Relaxed structures: AlAs/In0.375Al0.625As on In0.375Al0.625As(001)

Each layer is strained to the substrate's lattice, and an alloy is one quasirandom cell.

A superlattice of the two layers (Al39As48In9), relaxed in r2SCAN:
96
Lattice="8.235 0 0 0 8.235 0 0 0 33.9548" pbc="T T T"
Al 0 4.156 0.648
Al 0 8.194 0.641
Al 4.117 4.157 0.68
Al 4.117 8.193 0.651
As 2.051 4.142 2.039
As 6.184 4.142 2.039
As 2.056 8.209 2.026
As 6.179 8.209 2.026
Al 2.056 2.056 3.386
Al 6.179 2.056 3.386
Al 2.055 6.178 3.432
Al 6.18 6.178 3.432
As 0 2.057 4.772
As 4.117 2.058 4.768
As 0 6.178 4.804
As 4.117 6.177 4.799
Al 0 0.006 6.162
Al 4.117 0.006 6.161
Al 0 4.111 6.163
Al 4.117 4.111 6.162
As 2.057 0.002 7.537
As 6.178 0.002 7.537
As 2.059 4.115 7.541
As 6.176 4.115 7.541
Al 2.057 2.056 8.914
Al 6.178 2.056 8.914
Al 2.057 6.179 8.916
Al 6.178 6.179 8.916
As 0 2.057 10.291
As 4.117 2.05 10.28
As 0 6.179 10.302
As 4.117 6.184 10.291
Al 4.117 4.11 11.642
Al 0 0.008 11.679
Al 4.117 0.007 11.676
Al 0 4.11 11.671
As 2.076 4.104 13.027
As 6.159 4.104 13.027
As 2.06 0.013 13.059
As 6.175 0.013 13.059
Al 2.074 2.073 14.447
Al 6.161 2.073 14.447
Al 2.074 6.163 14.393
Al 6.161 6.163 14.393
As 0 6.088 15.711
As 0 2.146 15.794
As 4.117 6.178 15.784
As 4.117 2.056 15.867
Al 0 4.156 17.21
Al 4.117 4.155 17.205
Al 4.118 8.196 17.218
In 0 8.2 17.258
As 2.062 4.224 18.578
As 6.173 4.224 18.578
As 2.181 8.132 18.707
As 6.054 8.132 18.707
In 2.099 2.098 20.116
In 6.136 2.098 20.116
Al 2.093 6.138 20.129
Al 6.142 6.138 20.129
As 0 6.168 21.453
As 0 2.054 21.628
As 4.118 6.056 21.572
As 4.118 2.162 21.75
Al 4.118 4.149 23.14
In 0 4.155 23.141
In 0 8.185 23.138
In 4.117 8.188 23.137
As 2.169 4.132 24.631
As 6.066 4.132 24.631
As 2.06 8.228 24.746
As 6.175 8.228 24.746
Al 2.092 2.095 26.049
Al 6.143 2.095 26.049
Al 2.093 6.146 26.043
Al 6.142 6.146 26.043
As 0 6.056 27.33
As 0 2.177 27.378
As 4.117 2.064 27.501
As 4.117 6.175 27.456
In 0 8.208 28.818
Al 0 4.147 28.852
Al 4.117 4.148 28.865
Al 4.117 8.208 28.861
As 2.056 4.217 30.232
As 6.179 4.217 30.232
As 2.149 8.141 30.31
As 6.086 8.141 30.31
In 2.073 2.081 31.755
In 6.162 2.081 31.755
Al 2.072 6.159 31.75
Al 6.163 6.159 31.75
As 0 6.173 33.139
As 4.117 6.157 33.169
As 0 2.061 33.326
As 4.117 2.071 33.359
